Relaxed structures from a DFT study of these cases:
- MoCl5 adsorbed on a full inhibitor layer of HCOOH (bound by HCOOH + OH* → CHO2* + H2O; 4.1 per nm²) on amorphous SiO2 with 4.1 OH per nm²
- the reaction [CHO2]* + MoCl5 → Cl* + [CHO2]MoCl4 at a full inhibitor layer of HCOOH (bound by HCOOH + OH* → CHO2* + H2O; 4.1 per nm²) on amorphous SiO2 with 4.1 OH per nm²
- MoCl5 adsorbed on a full inhibitor layer of HCOOH (bound by HCOOH + OH* → CHO2* + H2O; 4.1 per nm²), less one molecule per cell, on amorphous SiO2 with 4.1 OH per nm²
- the reaction [CHO2]* + MoCl5 → Cl* + [CHO2]MoCl4 at a full inhibitor layer of HCOOH (bound by HCOOH + OH* → CHO2* + H2O; 4.1 per nm²), less one molecule per cell, on amorphous SiO2 with 4.1 OH per nm²
- the reaction O-H* + MoCl5 → O-MoCl4* + HCl at a full inhibitor layer of HCOOH (bound by HCOOH + OH* → CHO2* + H2O; 4.1 per nm²), less one molecule per cell, on amorphous SiO2 with 4.1 OH per nm²

They can include metastable forms and reference structures, such as a clean host or a free molecule. Learned potentials proposed many of the starting structures, and made any amorphous part.

A slab (C5H12O65Si29), relaxed in r2SCAN+rVV10 with the first 34 atoms held:
111
Lattice="12.0481 0 0 -0.1842 12.0409 0 0 0 25" pbc="T T F"
H 6.495 8.504 6
H 1.397 2.37 6.221
H 5.891 4.253 6.189
H 11.44 11.547 6.235
O 0.269 11.591 6.618
O 0.771 2.226 6.933
O 8.161 3.645 7.092
H 10.633 4.226 7.212
Si 6.606 3.958 7.436
Si 6.571 8.685 7.449
Si 0.771 0.764 7.654
O 7.192 10.182 7.744
H 2.94 4.14 7.884
Si 9.444 3.98 8.027
O 5.941 2.668 8.148
O 7.549 7.546 8.092
O 5.076 8.57 8.086
O 2.237 0.405 8.21
O 6.488 5.182 8.481
O 9.145 0.083 8.704
O 11.695 0.874 8.784
O 9.067 5.368 8.81
O 3.884 10.753 8.875
O 9.703 2.679 8.951
Si 7.654 6.183 8.968
Si 7.948 10.878 9.001
Si 3.326 0.06 9.347
Si 10.2 1.178 9.301
Si 4.285 9.267 9.312
O 8.806 9.659 9.647
O 2.968 8.441 9.835
O 6.863 11.426 10.101
O 5.329 9.28 10.562
O 2.308 11.819 10.685
Si 3.015 4.298 9.33
O 3.015 5.894 9.462
O 4.47 1.163 9.658
Si 5.357 2.514 9.656
O 4.382 3.746 9.988
O 1.805 3.6 10.154
O 7.322 6.448 10.525
Si 2.855 7.023 10.574
O 6.549 2.616 10.757
O 10.344 1.107 10.906
Si 9.187 9.48 11.22
O 1.409 6.789 11.282
O 10.66 10.03 11.507
O 11.738 3.286 11.555
O 4.132 7.035 11.583
Si 1.309 3.315 11.672
O 9.016 7.965 11.735
Si 7.104 11.493 11.708
O 9.041 3.184 11.765
Si 10.456 2.38 11.912
Si 4.982 8.391 11.923
Si 7.603 2.446 11.967
Si 7.681 7.071 11.965
Si 1.996 0.29 12.133
O 7.952 0.87 12.057
O 8.153 10.352 12.095
O 1.966 1.925 12.218
O 0.299 11.837 12.312
O 6.417 7.941 12.521
O 1.701 4.576 12.648
Si 1.178 6.118 12.742
O 5.858 11.331 12.736
Si 11.409 10.639 12.801
O 4.016 9.247 12.893
O 8.041 5.939 13.048
O 2.749 11.59 13.226
O 11.701 6.11 13.341
O 0.237 9.394 13.344
O 10.736 1.85 13.411
O 7.036 2.812 13.437
O 1.907 7.191 13.732
O 10.336 11.278 13.874
Si 3.352 10.277 13.958
Si 10.224 0.735 14.443
Si 1.131 8.498 14.351
Si 5.885 11.378 14.375
Si 8.505 5.685 14.564
O 9.064 4.178 14.696
O 5.493 5.201 14.717
O 8.705 1.106 14.827
Si 7.324 1.964 14.791
O 7.157 10.42 14.834
O 6.164 0.844 14.9
Si 11.31 6.502 14.877
O 2.285 9.48 14.89
O 4.528 10.754 14.949
O 9.727 6.685 15.011
O 0.982 0.127 15.313
O 0.04 7.843 15.373
H 9.501 4.018 15.564
C 6.028 5.781 15.615
O 7.338 6.108 15.652
O -0.082 5.317 15.841
O 10.999 0.897 15.907
C 0.219 0.546 16.139
O 7.14 2.927 16.102
H 8.441 9.599 16.144
C 7.645 10.355 16.088
H 5.531 6.135 16.526
C 11.621 4.414 16.745
O 10.517 3.958 16.912
O 7.271 11.03 17.003
H 0.474 0.694 17.197
C 6.36 2.709 17.192
H 6.086 1.653 17.334
H 0.441 4.105 17.34
O 6.036 3.604 17.91

A slab (C5Cl5H12MoO65Si29, net moment 1 μB), relaxed in r2SCAN+rVV10 with the first 34 atoms held:
117
Lattice="12.0481 0 0 -0.1842 12.0409 0 0 0 27.5" pbc="T T F"
H 6.495 8.504 6
H 1.397 2.37 6.221
H 5.891 4.253 6.189
H 11.44 11.547 6.235
O 0.269 11.591 6.618
O 0.771 2.226 6.933
O 8.161 3.645 7.092
H 10.633 4.226 7.212
Si 6.606 3.958 7.436
Si 6.571 8.685 7.449
Si 0.771 0.764 7.654
O 7.192 10.182 7.743
H 2.94 4.14 7.884
Si 9.444 3.98 8.027
O 5.941 2.668 8.148
O 7.549 7.546 8.092
O 5.076 8.57 8.086
O 2.237 0.405 8.21
O 6.488 5.182 8.481
O 9.145 0.083 8.704
O 11.695 0.874 8.784
O 9.067 5.368 8.81
O 3.884 10.753 8.875
O 9.703 2.679 8.951
Si 7.654 6.183 8.968
Si 7.948 10.878 9
Si 3.326 0.06 9.347
Si 10.2 1.178 9.301
Si 4.285 9.267 9.312
O 8.806 9.659 9.647
O 2.968 8.441 9.835
O 6.863 11.426 10.101
O 5.329 9.28 10.562
O 2.308 11.819 10.685
Si 2.996 4.289 9.33
O 2.986 5.884 9.462
O 4.478 1.166 9.665
Si 5.365 2.523 9.677
O 4.367 3.746 9.99
O 1.786 3.575 10.15
O 7.319 6.436 10.53
Si 2.853 7.02 10.573
O 6.511 2.674 10.847
O 10.317 1.08 10.908
Si 9.231 9.478 11.203
O 1.413 6.784 11.291
O 10.737 9.955 11.447
O 11.732 3.229 11.609
O 4.151 7.014 11.561
Si 1.304 3.283 11.673
O 9.017 7.968 11.715
Si 7.114 11.464 11.705
O 9.044 3.154 11.832
Si 7.654 7.121 11.948
Si 4.955 8.401 11.912
Si 10.446 2.317 11.953
Si 2.018 0.27 12.149
O 7.862 0.873 12.081
Si 7.585 2.456 12.054
O 8.254 10.408 12.077
O 1.978 1.907 12.229
O 0.332 11.782 12.308
O 6.425 8.048 12.47
O 1.708 4.555 12.633
Si 1.183 6.102 12.748
O 5.874 11.182 12.708
O 3.925 9.228 12.833
Si 11.478 10.54 12.759
O 7.907 6.057 13.134
O 2.781 11.594 13.249
O 0.309 9.293 13.287
O 10.713 1.749 13.443
O 11.712 6.086 13.35
O 7.163 2.801 13.602
O 1.955 7.136 13.738
O 10.397 11.132 13.834
H 3.995 4.792 13.896
Si 3.341 10.244 13.955
Si 5.907 11.247 14.345
Si 10.247 0.561 14.433
Si 1.177 8.438 14.359
H 0.034 3.846 14.644
O 8.692 0.835 14.732
Si 8.255 6.313 14.696
O 5.178 6.883 14.71
O 6.128 0.736 14.805
Si 7.366 1.756 14.848
Si 11.234 6.561 14.849
O 9.704 7.028 14.799
O 7.213 10.344 14.796
O 2.283 9.464 14.905
O 4.564 10.612 14.932
C 3.909 4.547 14.955
O 0.96 0.207 15.26
O 7.248 7.402 15.437
C 5.913 7.518 15.414
O 0.096 7.799 15.387
O 4.857 3.929 15.544
O 8.362 4.947 15.506
O 2.905 4.828 15.649
C 11.855 4.065 15.698
O 10.926 0.689 15.933
O 11.423 5.324 15.909
H 7.613 4.553 15.967
C 0.191 0.512 16.133
H 5.582 8.292 16.117
H 8.635 9.737 16.089
C 7.694 10.301 16.061
Cl 3.267 1.818 16.556
O 11.973 3.275 16.584
Cl 7.367 2.509 16.728
O 7.156 10.807 17
H 0.461 0.666 17.182
Mo 3.888 3.831 17.414
Cl 5.415 5.517 17.822
Cl 2.082 4.617 18.382
Cl 4.783 2.736 19.183

A slab (C4ClH11O63Si29), relaxed in r2SCAN+rVV10 with the first 34 atoms held:
108
Lattice="12.0481 0 0 -0.1842 12.0409 0 0 0 27.5" pbc="T T F"
H 6.495 8.504 6
H 1.397 2.37 6.221
H 5.891 4.253 6.189
H 11.44 11.547 6.235
O 0.269 11.591 6.618
O 0.771 2.226 6.933
O 8.161 3.645 7.092
H 10.633 4.226 7.212
Si 6.606 3.958 7.436
Si 6.571 8.685 7.449
Si 0.771 0.764 7.654
O 7.192 10.182 7.743
H 2.94 4.14 7.884
Si 9.444 3.98 8.027
O 5.941 2.668 8.148
O 7.549 7.546 8.092
O 5.076 8.57 8.086
O 2.237 0.405 8.21
O 6.488 5.182 8.481
O 9.145 0.083 8.704
O 11.695 0.874 8.784
O 9.067 5.368 8.81
O 3.884 10.753 8.875
O 9.703 2.679 8.951
Si 7.654 6.183 8.968
Si 7.948 10.878 9
Si 3.326 0.06 9.347
Si 10.2 1.178 9.301
Si 4.285 9.267 9.312
O 8.806 9.659 9.647
O 2.968 8.441 9.835
O 6.863 11.426 10.101
O 5.329 9.28 10.562
O 2.308 11.819 10.685
Si 2.997 4.289 9.329
O 2.989 5.887 9.439
O 4.474 1.165 9.66
Si 5.359 2.522 9.671
O 4.371 3.749 9.984
O 1.791 3.588 10.162
O 7.314 6.437 10.528
Si 2.855 7.013 10.557
O 6.508 2.65 10.834
O 10.303 1.081 10.909
Si 9.218 9.481 11.211
O 1.414 6.785 11.27
O 4.151 7.004 11.543
O 10.708 9.98 11.503
O 11.72 3.234 11.572
Si 1.292 3.288 11.679
O 9 7.971 11.718
Si 7.102 11.464 11.704
O 9.021 3.16 11.799
Si 10.431 2.339 11.933
Si 4.954 8.386 11.901
Si 7.572 2.455 12.045
Si 7.655 7.098 11.955
Si 2.009 0.269 12.148
O 7.846 0.867 12.123
O 8.231 10.401 12.081
O 1.961 1.905 12.225
O 0.324 11.783 12.329
O 6.396 7.984 12.504
O 1.671 4.561 12.647
Si 1.171 6.114 12.726
O 5.853 11.153 12.686
O 3.928 9.193 12.848
Si 11.434 10.583 12.816
O 7.959 6.021 13.115
O 2.781 11.574 13.235
O 11.695 6.151 13.306
O 10.678 1.805 13.432
O 0.234 9.325 13.375
O 7.137 2.824 13.581
O 1.941 7.149 13.725
Si 3.342 10.232 13.948
O 10.37 11.223 13.89
Si 5.909 11.221 14.32
Si 1.157 8.442 14.371
Si 10.242 0.668 14.481
Si 8.295 6.246 14.684
O 6.132 0.714 14.751
Si 7.309 1.796 14.84
Si 11.241 6.543 14.833
O 9.716 7.015 14.829
O 7.233 10.347 14.771
O 8.702 0.97 14.871
O 2.283 9.455 14.903
O 4.569 10.591 14.924
O 5.447 5.968 15.116
O 1.03 0.308 15.245
C 5.911 7.031 15.425
O 7.219 7.328 15.36
O 0.129 7.745 15.421
O 8.467 4.893 15.498
O 11.417 5.208 15.779
H 5.332 7.885 15.804
O 11.011 0.86 15.93
H 7.709 4.416 15.858
H 1.428 5.22 15.925
C 0.28 0.673 16.108
C 0.53 4.609 16.125
H 8.583 9.675 16.105
C 7.653 10.253 16.053
Cl 6.963 2.666 16.645
O 0.566 3.522 16.613
O 7.081 10.741 16.983
H 0.57 0.891 17.14
